Relaxed structures: Fm-3m NaCl(110) on Pnma GdScO3(100)

2 cells of NaCl(110) on 1 of GdScO3(100), with [001] along [001]; the film is strained by +0.8% and −1.8% in the plane and +0.2% along its normal. The learned potential PET-MAD placed the film on the substrate, for up to three pairs of terminations. DFT then relaxed up to 6 Å on each side of the interface, with the rest of the substrate held and the rest of the film rigid, and the same atoms of each slab alone.

The interface (20 Cl, 14 Gd, 20 Na, 42 O and 14 Sc atoms), relaxed in r2SCAN+rVV10:
110
Lattice="5.4513 0 0 0 7.9097 0 0 0 51.84" pbc="T T F"
O 3.458 0.139 6.732
O 3.458 3.818 6.731
O 0.577 1.98 7.177
Gd 2.818 5.934 7.411
Sc 5.276 0.117 7.584
Sc 5.275 3.841 7.583
Gd 2.663 1.981 7.725
O 4.933 5.934 7.749
O 1.576 4.501 8.674
O 1.577 7.364 8.674
O 4.427 0.512 9.328
O 4.426 3.441 9.326
O 2.001 1.978 10
Gd 0.15 5.933 10.001
Sc 2.69 0.018 10.352
Sc 2.69 3.937 10.353
O 3.405 5.933 10.595
Gd 5.339 1.978 10.743
O 1.065 4.496 11.505
O 1.067 7.369 11.506
O 3.767 0.512 12.097
O 3.767 3.443 12.097
O 0.68 1.977 12.911
Gd 2.626 5.932 12.852
Sc 0 0 13.21
Sc 0 3.955 13.21
O 4.771 5.932 13.509
Gd 2.825 1.977 13.568
O 1.685 4.467 14.323
O 1.685 7.398 14.323
O 4.41 0.512 14.967
O 4.41 3.443 14.967
Gd 0.1 5.932 15.722
O 2.046 1.977 15.781
Sc 2.726 0 16.08
Sc 2.726 3.955 16.08
Gd 5.352 1.977 16.438
O 3.406 5.932 16.38
O 1.041 4.467 17.194
O 1.041 7.398 17.194
O 3.767 0.512 17.837
O 3.767 3.443 17.837
Gd 2.626 5.932 18.592
O 0.68 1.977 18.651
Sc 0 0 18.95
Sc 0 3.955 18.95
O 4.771 5.932 19.25
Gd 2.825 1.977 19.308
O 1.685 4.467 20.064
O 1.685 7.398 20.064
O 4.397 0.518 20.676
O 4.397 3.435 20.676
Gd 0.108 5.932 21.453
O 2.07 1.976 21.591
Sc 2.747 3.961 21.808
Sc 2.747 7.902 21.808
O 3.4 5.932 22.107
Gd 5.322 1.977 22.195
O 1.043 4.438 22.897
O 1.044 7.423 22.898
O 3.851 0.522 23.523
O 3.849 3.431 23.522
Gd 2.71 5.931 24.345
O 0.529 1.976 24.46
Sc 0.104 4.052 24.664
Sc 0.106 7.81 24.665
Gd 2.675 1.978 24.836
O 4.843 5.931 24.873
O 1.935 4.141 25.513
O 1.939 7.725 25.512
Cl 4.597 0.14 27.384
Cl 4.582 3.741 27.36
Na 1.853 4.016 27.682
Na 1.867 7.798 27.683
Na 4.601 5.902 29.261
Na 4.628 1.947 29.418
Cl 1.9 1.952 29.476
Cl 1.878 5.903 29.534
Cl 4.626 3.94 31.38
Cl 4.625 7.867 31.384
Na 1.902 3.914 31.456
Na 1.901 7.893 31.454
Cl 1.911 1.948 33.389
Na 4.637 1.948 33.389
Cl 1.911 5.903 33.389
Na 4.637 5.903 33.389
Na 1.911 3.926 35.356
Cl 4.637 3.926 35.356
Na 1.911 7.88 35.356
Cl 4.637 7.88 35.356
Cl 1.911 1.948 37.322
Na 4.637 1.948 37.322
Cl 1.911 5.903 37.322
Na 4.637 5.903 37.322
Na 1.911 3.926 39.289
Cl 4.637 3.926 39.289
Na 1.911 7.88 39.289
Cl 4.637 7.88 39.289
Na 4.636 1.949 41.221
Na 4.636 5.904 41.221
Cl 1.911 1.947 41.272
Cl 1.911 5.902 41.272
Cl 4.636 3.926 43.193
Cl 4.636 7.881 43.193
Na 1.911 3.928 43.303
Na 1.911 7.882 43.303
Na 4.634 1.947 45.009
Na 4.634 5.902 45.009
Cl 1.911 1.948 45.219
Cl 1.911 5.903 45.219

The strained slab of Fm-3m NaCl(110) alone (20 Cl and 20 Na atoms), relaxed in r2SCAN+rVV10:
40
Lattice="5.4513 0 0 0 7.9097 0 0 0 32" pbc="T T F"
Cl 4.598 3.913 7.119
Cl 4.611 7.872 7.116
Na 1.864 3.92 7.326
Na 1.883 7.876 7.324
Na 4.605 1.939 9.044
Na 4.608 5.895 9.03
Cl 1.878 1.943 9.144
Cl 1.881 5.9 9.146
Na 1.884 3.918 11.119
Cl 4.609 3.919 11.075
Na 1.88 7.879 11.121
Cl 4.606 7.876 11.076
Cl 1.883 1.944 13.053
Na 4.608 1.944 13.053
Cl 1.883 5.899 13.053
Na 4.608 5.899 13.053
Na 1.883 3.921 15.02
Cl 4.608 3.921 15.02
Na 1.883 7.876 15.02
Cl 4.608 7.876 15.02
Cl 1.883 1.944 16.987
Na 4.608 1.944 16.987
Cl 1.883 5.899 16.987
Na 4.608 5.899 16.987
Na 1.883 3.921 18.953
Cl 4.608 3.921 18.953
Na 1.883 7.876 18.953
Cl 4.608 7.876 18.953
Cl 1.882 1.943 20.936
Na 4.608 1.945 20.885
Cl 1.882 5.898 20.936
Na 4.608 5.9 20.885
Cl 4.608 3.922 22.858
Cl 4.608 7.877 22.858
Na 1.883 3.924 22.967
Na 1.883 7.878 22.967
Na 4.606 1.943 24.673
Na 4.606 5.897 24.673
Cl 1.883 1.944 24.884
Cl 1.883 5.899 24.884
